Relaxed structures from a DFT study of an O vacancy near the interface of amorphous HfO2 on amorphous InGaZnO4

They can include metastable forms and reference structures, such as a clean host or a free molecule. Learned potentials proposed many of the starting structures, and made any amorphous part.

A periodic cell (Ga20Hf40In20O159Zn20), relaxed in r2SCAN:
259
Lattice="11 0 0 0 11 0 0 0 26.3517" pbc="T T T"
O 7.854 1.05 0.071
O 6.039 8.404 0.115
In 1.711 9.319 0.241
O 4.367 5.715 0.447
O 5.162 0.091 0.481
Ga 0.862 4.354 0.726
O 3.42 8.269 0.69
In 9.504 2.176 0.893
O 10.365 5.607 0.902
Zn 5.218 2.029 1.002
O 0.201 7.968 1.133
O 7.611 9.785 1.546
Zn 6.966 7.51 1.603
O 7.17 5.436 1.699
In 4.821 9.574 1.837
O 0.718 10.31 1.844
In 1.863 1.054 1.899
In 9.68 9.566 1.865
O 0.749 2.864 1.998
O 1.832 5.386 2.003
Zn 7.24 0.595 2.098
O 3.642 2.159 2.213
Ga 8.982 5.524 2.25
In 3.628 6.609 2.223
O 8.772 7.47 2.326
O 6.6 2.428 2.366
Ga 0.638 6.786 2.495
O 9.221 0.882 2.671
O 9.208 3.674 2.654
O 5.35 7.758 2.795
O 3.171 10.46 2.836
Zn 2.929 3.782 2.908
Zn 6.17 4.221 2.904
O 1.955 7.851 3.178
O 5.82 10.861 3.435
O 4.487 4.886 3.476
Ga 1.581 9.643 3.589
Zn 4.207 0.943 3.722
O 10.445 5.939 3.658
In 0.085 3.853 3.803
Zn 8.113 2.466 3.852
O 10.327 9.308 3.938
O 1.176 0.632 4.085
O 7.654 5.995 4.54
In 9.106 7.62 4.534
In 10.137 0.388 4.606
O 1.981 3.996 4.605
In 5.787 7.198 4.767
O 3.671 6.84 4.941
Ga 6.756 10.384 4.924
O 6.74 3.282 5.04
O 7.274 8.668 5.016
O 10.179 2.638 5.207
O 8.115 0.676 5.27
O 3.715 1.713 5.426
O 2.11 9.508 5.473
In 3.634 4.831 5.566
Ga 7.244 4.821 5.903
In 1.98 0.655 6.053
Zn 5.422 2.147 6.09
Ga 3 8.026 6.123
O 5.626 5.628 6.338
O 5.885 0.09 6.405
O 9.905 7.535 6.483
O 10.953 10.754 6.496
O 4.726 8.514 6.742
Zn 0.378 8.805 6.802
Ga 10.627 3.065 6.948
Ga 7.726 0.986 7.124
O 0.073 4.773 7.435
O 8.343 4.897 7.387
O 1.802 7.419 7.359
Ga 4.652 10.207 7.55
O 1.026 1.934 7.589
O 3.273 4.497 7.587
Ga 9.761 6.111 7.592
O 6.474 2.275 7.716
Zn 5.544 7.019 7.737
O 9.208 2.167 7.785
Zn 1.738 5.618 8.112
O 8.463 10.609 8.095
In 10.42 0.39 8.457
O 7.203 7.268 8.685
O 0.671 9.557 8.81
In 7.815 3.486 8.936
Zn 2.047 2.314 9.149
Ga 2.532 10.054 9.063
O 5.709 10.41 9.06
In 7.543 9.196 9.25
Ga 4.214 4.545 9.264
O 4.514 6.451 9.265
O 10.289 6.697 9.319
Zn 5.531 1.388 9.451
O 3.966 2.682 9.536
O 6.111 4.477 10.023
O 2.413 5.385 10.113
Ga 10.946 8.373 10.059
O 3.614 8.914 10.062
O 2.213 0.481 10.164
O 7.211 1.955 10.278
O 10.146 0.938 10.417
O 9.072 3.978 10.561
In 6.341 6.593 10.559
Ga 3.153 7.144 10.558
O 9.3 9.054 10.576
Ga 9.67 5.706 10.768
O 1.381 2.74 10.947
O 1.381 7.848 11.091
O 6.505 8.773 11.091
Ga 4.929 9.849 11.105
O 5.092 0.682 11.332
In 8.356 0.639 11.352
Zn 0.726 0.595 11.533
In 3.414 1.838 11.557
Ga 1.724 4.401 11.649
O 8.208 6.431 11.604
Zn 6.749 3.308 11.711
O 0.019 5.206 11.911
O 4.556 6.742 11.886
O 3.516 3.91 12.144
In 9.873 3.226 12.433
In 8.596 8.433 12.525
O 0.326 9.952 12.547
O 4.269 9.427 12.8
O 7.942 2.154 12.883
Ga 4.48 5.224 12.892
Ga 1.068 8.315 12.961
O 8.121 10.491 13.018
O 6.202 4.517 13.144
O 10.792 1.553 13.179
O 2.627 0.991 13.287
O 10.402 7.481 13.366
O 2.027 6.682 13.455
Zn 5.54 8.25 13.495
O 1.196 3.909 13.59
Zn 7.779 5.778 13.702
O 7.237 7.609 13.828
Zn 10.279 10.719 13.921
O 9.402 4.591 13.98
Hf 0.235 5.716 14.128
Zn 3.284 10.317 14.15
Hf 1.438 2.107 14.453
Hf 7.439 0.963 14.621
O 4.27 5.506 14.721
O 1.861 8.848 14.74
O 5.667 2.25 15.063
Hf 2.999 7.125 15.272
O 4.724 8.2 15.327
Hf 5.684 4.228 15.398
O 8.99 10.882 15.381
O 0.683 0.31 15.515
O 8.44 2.351 15.719
O 7.357 5.194 15.667
O 6.11 10.824 15.724
O 2.889 2.603 15.835
O 1.657 5.644 15.835
O 0.103 2.792 15.92
O 10.207 6.009 15.909
O 3.368 10.726 16.054
Hf 9.197 4.262 16.193
Hf 4.533 1.26 16.518
Hf 10.018 1.153 16.572
Hf 1.311 9.727 16.709
Hf 5.843 9.039 16.777
O 7.519 8.045 16.925
O 2.406 7.847 17.14
O 10.808 8.254 17.132
O 5.392 4.271 17.334
Hf 0.602 6.405 17.447
Hf 1.768 3.348 17.466
O 10.886 4.33 17.652
O 10.478 10.597 17.824
O 5.091 7.4 17.916
O 5.851 1.463 18.04
O 8.31 4.614 17.961
Hf 9.041 8.749 18.136
Hf 6.743 6.101 18.151
O 9.333 1.98 18.298
O 3.471 2.278 18.259
O 2.256 10.259 18.345
O 5.101 9.914 18.529
O 1.029 1.967 18.637
O 2.111 5.136 18.557
O 7.956 10.395 18.561
Hf 3.543 8.492 19.011
Hf 5.212 3.21 19.153
O 8.114 7.179 19.198
Hf 9.821 3.783 19.305
O 10.585 6.119 19.321
Hf 9.659 0.421 19.639
Hf 6.302 0.244 19.749
Hf 2.552 0.838 19.675
O 5.837 5.284 19.701
O 1.661 7.765 19.688
O 9.975 8.916 19.979
O 6.835 2.498 20.167
O 4.55 1.266 20.373
Hf 1.381 5.758 20.375
O 0.502 0.164 20.608
O 8.631 4.779 20.55
O 2.984 9.918 20.616
O 0.424 4.024 20.724
O 4.259 7.589 20.661
O 9.681 2.202 20.765
O 4.156 3.825 20.791
O 8.1 0.163 20.924
Hf 9.253 6.697 20.914
Hf 0.792 9.117 21.036
O 2.26 1.988 21.381
O 5.972 9.92 21.45
Hf 4.666 5.714 21.591
Hf 7.523 3.538 21.738
O 0.157 7.019 21.754
Hf 0.371 2.232 21.874
O 7.891 7.825 21.861
O 2.542 5.927 21.991
Hf 4.111 2.328 22.322
O 6.505 5.201 22.29
Hf 4.171 9.219 22.257
Hf 7.888 9.775 22.398
O 2.069 8.683 22.608
O 10.056 9.552 22.577
O 4.013 0.218 22.845
O 6.146 2.413 22.879
O 8.951 5.652 22.874
O 5.077 7.384 23.099
O 4.141 4.283 23.216
O 8.692 2.901 23.267
O 0.595 0.812 23.457
O 0.387 3.395 23.523
Hf 1.52 6.957 23.454
Hf 7.239 6.724 23.567
O 8.496 0.12 24.02
O 7.248 8.761 24.125
O 3.241 2.118 24.298
Hf 9.675 4.422 24.353
Hf 10.382 10.419 24.377
O 3.941 9.262 24.523
O 6.099 0.303 24.578
Hf 7.292 1.989 24.584
O 0.085 6.02 24.613
O 2.941 6.333 24.708
Hf 4.102 0.238 24.873
O 5.88 5.835 24.893
O 0.595 8.63 24.892
Hf 1.181 2.07 25.006
Hf 3.989 4.348 25.183
O 8.473 6.345 25.276
Hf 4.567 7.415 25.327
O 8.227 3.596 25.63
O 5.553 3.063 25.734
Hf 7.253 10.024 25.799
O 10.766 0.821 25.924
O 10.732 3.355 25.935
Hf 10.142 7.273 25.877
O 9.285 9.254 25.919
O 2.248 3.69 26.022
O 2.358 0.388 26.117
Zn 6.845 4.832 26.25

A periodic cell (Ga20Hf40In20O159Zn20), relaxed in r2SCAN:
259
Lattice="11 0 0 0 11 0 0 0 26.3517" pbc="T T T"
O 7.925 1.123 0.07
O 6.067 8.439 0.122
In 1.718 9.367 0.275
O 4.402 5.734 0.389
O 5.214 0.117 0.475
O 3.454 8.329 0.649
Ga 0.853 4.353 0.698
O 10.37 5.605 0.818
In 9.638 2.105 0.936
Zn 5.26 2.061 0.971
O 0.204 7.982 1.177
O 7.664 9.84 1.536
Zn 6.939 7.472 1.58
O 7.192 5.427 1.655
O 0.72 2.809 1.946
In 9.701 9.521 1.91
In 4.875 9.616 1.853
In 1.942 1.067 1.978
O 1.83 5.393 1.96
O 0.792 10.308 1.964
Zn 7.303 0.634 2.118
In 3.651 6.625 2.106
O 3.661 2.257 2.164
Ga 9.015 5.533 2.163
O 8.732 7.452 2.311
O 6.549 2.399 2.424
Ga 0.698 6.814 2.545
O 9.235 3.692 2.588
O 9.284 0.916 2.735
O 5.323 7.767 2.79
Zn 3.014 3.89 2.907
Zn 6.266 4.214 2.921
O 3.293 10.545 2.916
O 2.092 7.841 3.128
O 4.606 4.999 3.433
O 5.886 10.877 3.429
O 10.444 5.955 3.616
Ga 1.766 9.64 3.627
Zn 4.419 1.179 3.692
In 0.083 3.854 3.749
Zn 8.284 2.433 3.861
O 10.176 9.266 3.97
O 1.323 0.563 4.258
O 1.941 4.069 4.519
In 8.993 7.573 4.536
O 7.573 5.916 4.565
In 10.25 0.315 4.662
In 5.649 6.954 4.697
Ga 6.791 10.274 4.891
O 7.111 8.512 5.043
O 6.979 3.205 5.052
O 10.194 2.615 5.157
O 3.614 6.564 5.176
O 8.209 0.49 5.291
O 3.967 2.298 5.252
O 1.936 9.226 5.474
In 3.646 4.473 5.639
Zn 5.629 2.129 6.047
Ga 7.271 4.751 5.966
Ga 2.891 7.837 6.213
O 5.92 0.073 6.323
In 2.136 0.4 6.265
O 5.592 5.366 6.48
O 9.854 7.449 6.469
O 10.976 10.695 6.577
O 4.554 8.501 6.801
Zn 0.302 8.737 6.808
Ga 10.679 3.007 6.896
Ga 7.78 0.891 7.082
Ga 4.482 10.314 7.307
O 8.359 4.83 7.445
O 0.085 4.705 7.488
O 1.701 7.368 7.512
O 1.036 1.893 7.589
Ga 9.766 6.033 7.582
O 9.258 2.098 7.732
O 6.551 2.182 7.735
O 3.146 4.277 7.738
Zn 5.466 6.997 7.65
Zn 1.718 5.596 8.233
O 8.419 10.599 8.211
In 10.444 0.404 8.504
O 7.105 7.279 8.624
Zn 2.182 2.687 8.873
In 7.92 3.319 8.943
O 0.389 9.468 8.883
O 5.412 10.349 8.928
Ga 4.531 4.318 9.088
O 4.545 6.204 9.21
In 7.268 9.231 9.18
Zn 5.577 1.239 9.423
O 10.076 6.652 9.357
O 4.078 2.542 9.469
O 6.245 4.373 9.96
O 3.541 8.67 10.013
Ga 1.917 9.495 10.012
Ga 10.494 8.34 10.058
O 2.128 5.571 10.213
O 7.221 1.809 10.305
O 2.145 0.214 10.415
O 10.089 0.978 10.459
In 6.403 6.522 10.497
Ga 3.334 6.902 10.509
O 9.011 3.902 10.627
O 1.478 2.74 10.732
O 8.977 9.15 10.677
Ga 9.615 5.617 10.823
O 1.078 8.145 11.049
O 6.312 8.715 11.021
Ga 4.766 9.779 11.063
O 5.05 0.576 11.322
In 8.342 0.445 11.375
In 3.363 1.753 11.439
Zn 0.64 0.693 11.591
Ga 1.699 4.35 11.613
O 8.181 6.415 11.639
Zn 6.739 3.165 11.7
O 10.961 5.113 11.944
O 4.648 6.623 11.865
O 3.553 3.879 11.954
In 9.75 3.171 12.491
O 0.158 10.012 12.615
In 8.515 8.426 12.669
O 4.045 9.309 12.729
O 7.937 2.059 12.902
Ga 4.501 5.092 12.858
Ga 0.939 8.384 12.998
O 6.208 4.394 13.129
O 7.948 10.442 13.115
O 10.853 1.626 13.217
O 2.682 1.045 13.298
O 1.946 6.764 13.392
O 10.324 7.457 13.362
Zn 5.407 8.173 13.387
O 1.333 3.952 13.553
Zn 7.71 5.724 13.684
O 7.095 7.539 13.827
O 9.38 4.588 13.996
Hf 0.23 5.7 14.098
Zn 3.261 10.33 14.132
Zn 10.33 10.799 14.058
Hf 1.52 2.169 14.461
Hf 7.439 0.947 14.663
O 4.239 5.497 14.653
O 1.787 8.883 14.742
O 5.689 2.252 15.112
Hf 2.956 7.156 15.21
O 4.682 8.21 15.277
Hf 5.633 4.229 15.424
O 9.012 10.91 15.443
O 0.724 0.364 15.539
O 8.49 2.375 15.713
O 7.32 5.183 15.652
O 6.101 10.825 15.748
O 2.958 2.659 15.85
O 1.652 5.665 15.793
O 0.164 2.845 15.905
O 10.209 6.028 15.886
O 3.367 10.732 16.032
Hf 9.179 4.296 16.189
Hf 4.546 1.25 16.545
Hf 10.063 1.22 16.599
Hf 5.819 9.022 16.738
Hf 1.309 9.752 16.721
O 7.519 8.078 16.913
O 2.398 7.865 17.105
O 10.799 8.279 17.128
O 5.374 4.306 17.353
Hf 0.601 6.43 17.421
Hf 1.786 3.378 17.469
O 10.889 4.358 17.642
O 10.499 10.631 17.829
O 5.084 7.413 17.895
O 5.875 1.491 18.049
O 8.303 4.656 17.952
Hf 9.042 8.787 18.133
Hf 6.747 6.128 18.159
O 9.336 2.019 18.302
O 3.479 2.288 18.272
O 2.279 10.286 18.34
O 2.119 5.171 18.534
O 5.117 9.94 18.493
O 1.029 1.985 18.612
O 7.98 10.438 18.576
Hf 3.556 8.521 18.999
Hf 5.227 3.23 19.163
O 8.117 7.219 19.193
Hf 9.841 3.818 19.303
O 10.6 6.154 19.302
Hf 9.677 0.455 19.645
Hf 6.328 0.267 19.745
Hf 2.564 0.863 19.682
O 5.846 5.32 19.706
O 1.678 7.803 19.676
O 9.987 8.94 19.973
O 6.859 2.537 20.172
O 4.573 1.295 20.374
Hf 1.399 5.796 20.359
O 8.64 4.819 20.521
O 0.523 0.189 20.604
O 4.278 7.623 20.64
O 3.01 9.954 20.608
O 9.715 2.238 20.748
O 0.443 4.062 20.713
O 4.165 3.852 20.783
O 8.124 0.204 20.937
Hf 9.274 6.731 20.896
Hf 0.803 9.145 21.032
O 2.276 2.016 21.384
O 6 9.944 21.434
Hf 4.691 5.747 21.581
Hf 7.564 3.575 21.739
O 0.178 7.047 21.738
Hf 0.388 2.272 21.885
O 7.927 7.862 21.86
O 2.565 5.961 21.972
Hf 4.197 9.258 22.244
Hf 4.142 2.355 22.316
O 6.528 5.234 22.279
Hf 7.912 9.807 22.402
O 2.088 8.72 22.599
O 10.087 9.567 22.574
O 4.054 0.26 22.84
O 8.972 5.652 22.841
O 6.187 2.459 22.88
O 5.093 7.418 23.069
O 8.779 2.887 23.217
O 4.16 4.311 23.197
Hf 1.551 6.987 23.439
O 0.613 0.838 23.46
O 0.452 3.428 23.522
Hf 7.275 6.755 23.554
O 8.537 0.14 24.027
O 7.242 8.804 24.118
O 3.273 2.143 24.302
Hf 9.712 4.448 24.324
Hf 10.418 10.422 24.38
O 3.995 9.303 24.484
O 6.144 0.354 24.584
Hf 7.363 2.023 24.559
O 0.117 6.048 24.582
O 2.975 6.375 24.688
Hf 4.149 0.269 24.876
O 5.913 5.892 24.863
O 0.641 8.654 24.91
Hf 1.221 2.068 25.011
Hf 3.987 4.374 25.156
O 8.514 6.44 25.229
Hf 4.607 7.464 25.282
O 8.198 3.7 25.499
O 5.562 3.114 25.726
Hf 7.293 10.062 25.804
O 10.851 0.769 25.949
O 10.722 3.322 25.906
Hf 10.183 7.297 25.864
O 9.319 9.273 25.912
O 2.241 3.729 25.987
O 2.419 0.409 26.149
Zn 6.799 4.828 26.226

A periodic cell (Ga20Hf40In20O159Zn20, charge +1, net moment 1 μB), relaxed in r2SCAN:
259
Lattice="11 0 0 0 11 0 0 0 26.3517" pbc="T T T"
O 7.874 1.04 0.066
O 6.053 8.404 0.111
In 1.731 9.319 0.229
O 4.395 5.701 0.436
O 5.189 0.087 0.469
Ga 0.887 4.35 0.719
O 3.436 8.261 0.678
In 9.53 2.168 0.873
O 10.393 5.602 0.895
Zn 5.238 2.023 0.983
O 0.226 7.962 1.135
O 7.643 9.767 1.541
Zn 6.992 7.504 1.584
O 7.194 5.431 1.68
In 4.848 9.56 1.814
In 1.895 1.047 1.885
In 9.709 9.551 1.86
O 0.752 10.298 1.853
O 0.788 2.858 1.994
O 1.855 5.381 2.004
Zn 7.268 0.589 2.06
O 3.671 2.158 2.203
Ga 9.008 5.512 2.231
In 3.645 6.603 2.185
O 8.79 7.45 2.328
O 6.612 2.417 2.359
Ga 0.663 6.783 2.501
O 9.237 3.667 2.638
O 9.249 0.886 2.659
Zn 6.182 4.214 2.847
O 5.364 7.738 2.778
O 3.213 10.452 2.83
Zn 2.952 3.782 2.889
O 1.99 7.835 3.192
O 5.858 10.845 3.4
O 4.524 4.887 3.475
Ga 1.634 9.633 3.581
Zn 4.255 0.941 3.695
O 10.471 5.929 3.658
Zn 8.141 2.444 3.807
In 0.108 3.843 3.786
O 10.329 9.286 3.937
O 1.223 0.605 4.088
O 7.672 5.948 4.542
In 9.119 7.591 4.528
In 10.187 0.368 4.588
O 2.004 3.97 4.597
In 5.803 7.106 4.717
Ga 6.829 10.336 4.847
O 6.807 3.225 5.048
O 3.699 6.8 4.985
O 7.265 8.604 5.018
O 8.175 0.623 5.236
O 10.238 2.615 5.199
O 3.761 1.716 5.403
O 2.134 9.482 5.487
In 3.651 4.777 5.557
Ga 7.275 4.772 5.905
In 2.03 0.629 6.045
Zn 5.473 2.13 6.049
Ga 2.976 7.977 6.138
O 5.979 0.061 6.337
O 5.643 5.557 6.35
O 9.906 7.492 6.487
O 10.974 10.719 6.499
O 4.666 8.492 6.812
Zn 0.374 8.775 6.806
Ga 10.684 3.029 6.933
Ga 7.747 0.945 7.068
O 8.36 4.849 7.398
O 1.772 7.369 7.362
Ga 4.718 10.224 7.421
O 0.101 4.727 7.487
O 1.062 1.882 7.588
O 3.292 4.415 7.59
Ga 9.779 6.051 7.569
O 9.242 2.123 7.744
O 6.493 2.224 7.707
Zn 5.526 6.975 7.71
O 8.422 10.589 8.114
Zn 1.776 5.58 8.154
In 10.405 0.36 8.441
O 7.154 7.271 8.681
O 0.471 9.473 8.846
In 7.881 3.377 8.918
O 5.572 10.386 9.031
Zn 2.087 2.224 9.133
Ga 4.418 4.371 9.112
O 4.539 6.271 9.244
In 7.416 9.211 9.237
O 10.134 6.649 9.346
Zn 5.554 1.329 9.452
O 3.991 2.588 9.513
O 6.185 4.39 9.95
Ga 10.621 8.315 10.042
O 3.614 8.755 9.998
Ga 1.998 9.598 9.979
O 2.195 5.525 10.163
O 2.191 0.355 10.271
O 7.233 1.858 10.273
O 10.14 0.94 10.4
In 6.37 6.535 10.539
Ga 3.28 6.979 10.517
O 8.987 3.924 10.63
O 9.102 9.123 10.647
Ga 9.598 5.64 10.809
O 1.434 2.709 10.913
O 1.236 8.165 11.01
O 6.402 8.743 11.073
Ga 4.86 9.819 11.087
O 5.08 0.635 11.345
In 8.386 0.555 11.371
Zn 0.675 0.765 11.595
In 3.437 1.829 11.582
Ga 1.685 4.392 11.637
O 8.172 6.429 11.638
Zn 6.774 3.249 11.685
O 10.96 5.172 11.929
O 4.607 6.687 11.878
O 3.523 3.93 12.029
In 9.768 3.233 12.521
In 8.505 8.441 12.617
O 0.29 10.059 12.587
O 4.089 9.373 12.734
O 7.926 2.113 12.888
Ga 4.494 5.164 12.885
Ga 0.991 8.407 12.995
O 6.203 4.459 13.121
O 8.036 10.482 13.067
O 10.789 1.623 13.225
O 2.638 1.039 13.32
O 10.349 7.516 13.332
O 1.963 6.77 13.39
Zn 5.415 8.216 13.43
O 1.249 3.962 13.579
Zn 7.705 5.77 13.731
O 7.113 7.587 13.837
O 9.368 4.635 14.007
Zn 10.302 10.773 14.002
Hf 0.216 5.746 14.116
Zn 3.258 10.335 14.159
Hf 1.46 2.17 14.485
Hf 7.425 0.966 14.65
O 4.242 5.519 14.685
O 1.802 8.887 14.752
O 5.661 2.262 15.084
Hf 2.96 7.166 15.237
O 4.678 8.235 15.292
Hf 5.637 4.236 15.428
O 8.99 10.904 15.413
O 0.692 0.359 15.535
O 8.45 2.378 15.715
O 7.315 5.199 15.68
O 6.093 10.833 15.731
O 1.632 5.691 15.793
O 2.909 2.658 15.852
O 0.108 2.835 15.92
O 10.193 6.04 15.903
O 3.352 10.747 16.052
Hf 9.184 4.293 16.208
Hf 4.532 1.265 16.539
Hf 10.023 1.195 16.592
Hf 1.295 9.757 16.73
Hf 5.825 9.033 16.758
O 7.515 8.072 16.92
O 2.396 7.867 17.12
O 10.798 8.277 17.139
O 5.356 4.276 17.349
Hf 0.599 6.432 17.443
Hf 1.772 3.368 17.493
O 10.884 4.359 17.65
O 10.486 10.626 17.829
O 5.081 7.404 17.892
O 5.857 1.473 18.044
O 8.301 4.64 17.966
Hf 9.035 8.772 18.142
Hf 6.742 6.12 18.162
O 9.33 2.01 18.307
O 3.467 2.276 18.271
O 2.262 10.274 18.351
O 2.114 5.162 18.543
O 5.108 9.922 18.51
O 1.02 1.986 18.646
O 7.969 10.426 18.572
Hf 3.546 8.504 19.007
Hf 5.215 3.213 19.165
O 8.111 7.201 19.198
Hf 9.833 3.808 19.314
O 10.588 6.136 19.318
Hf 9.663 0.445 19.649
Hf 2.558 0.846 19.687
O 5.838 5.296 19.704
O 1.664 7.781 19.678
Hf 6.313 0.251 19.753
O 9.979 8.928 19.98
O 6.844 2.504 20.169
O 4.559 1.274 20.375
Hf 1.392 5.779 20.374
O 8.633 4.797 20.547
O 0.508 0.179 20.612
O 2.996 9.929 20.613
O 0.438 4.04 20.717
O 4.267 7.598 20.65
O 9.684 2.227 20.771
O 4.158 3.832 20.791
O 8.111 0.18 20.936
Hf 9.265 6.71 20.911
Hf 0.793 9.129 21.04
O 2.27 1.999 21.386
O 5.986 9.922 21.442
Hf 4.682 5.721 21.589
Hf 7.544 3.537 21.737
O 0.171 7.027 21.75
Hf 0.382 2.246 21.875
O 7.901 7.831 21.859
O 2.557 5.936 21.986
Hf 4.182 9.223 22.25
Hf 4.127 2.334 22.321
O 6.522 5.201 22.285
Hf 7.899 9.78 22.398
O 2.082 8.689 22.602
O 10.075 9.551 22.572
O 4.029 0.222 22.839
O 6.164 2.416 22.877
O 8.973 5.654 22.871
O 5.09 7.385 23.089
O 4.158 4.288 23.209
O 8.711 2.903 23.27
O 0.609 0.818 23.453
O 0.411 3.403 23.522
Hf 1.538 6.961 23.451
Hf 7.262 6.72 23.558
O 8.518 0.115 24.02
O 7.265 8.755 24.123
O 3.265 2.121 24.298
Hf 9.697 4.422 24.352
Hf 10.403 10.418 24.372
O 3.959 9.261 24.514
O 6.124 0.295 24.564
Hf 7.308 1.988 24.578
O 0.106 6.019 24.608
O 2.959 6.334 24.706
Hf 4.127 0.237 24.863
O 5.901 5.836 24.881
O 0.616 8.627 24.888
Hf 1.205 2.068 25
Hf 4.01 4.342 25.174
O 8.496 6.336 25.276
Hf 4.587 7.413 25.305
O 8.257 3.585 25.636
O 5.581 3.058 25.72
Hf 7.277 10.017 25.789
O 10.796 0.813 25.925
O 10.759 3.35 25.929
Hf 10.165 7.268 25.873
O 9.31 9.247 25.914
O 2.273 3.688 26.02
O 2.384 0.384 26.114
Zn 6.877 4.835 26.227
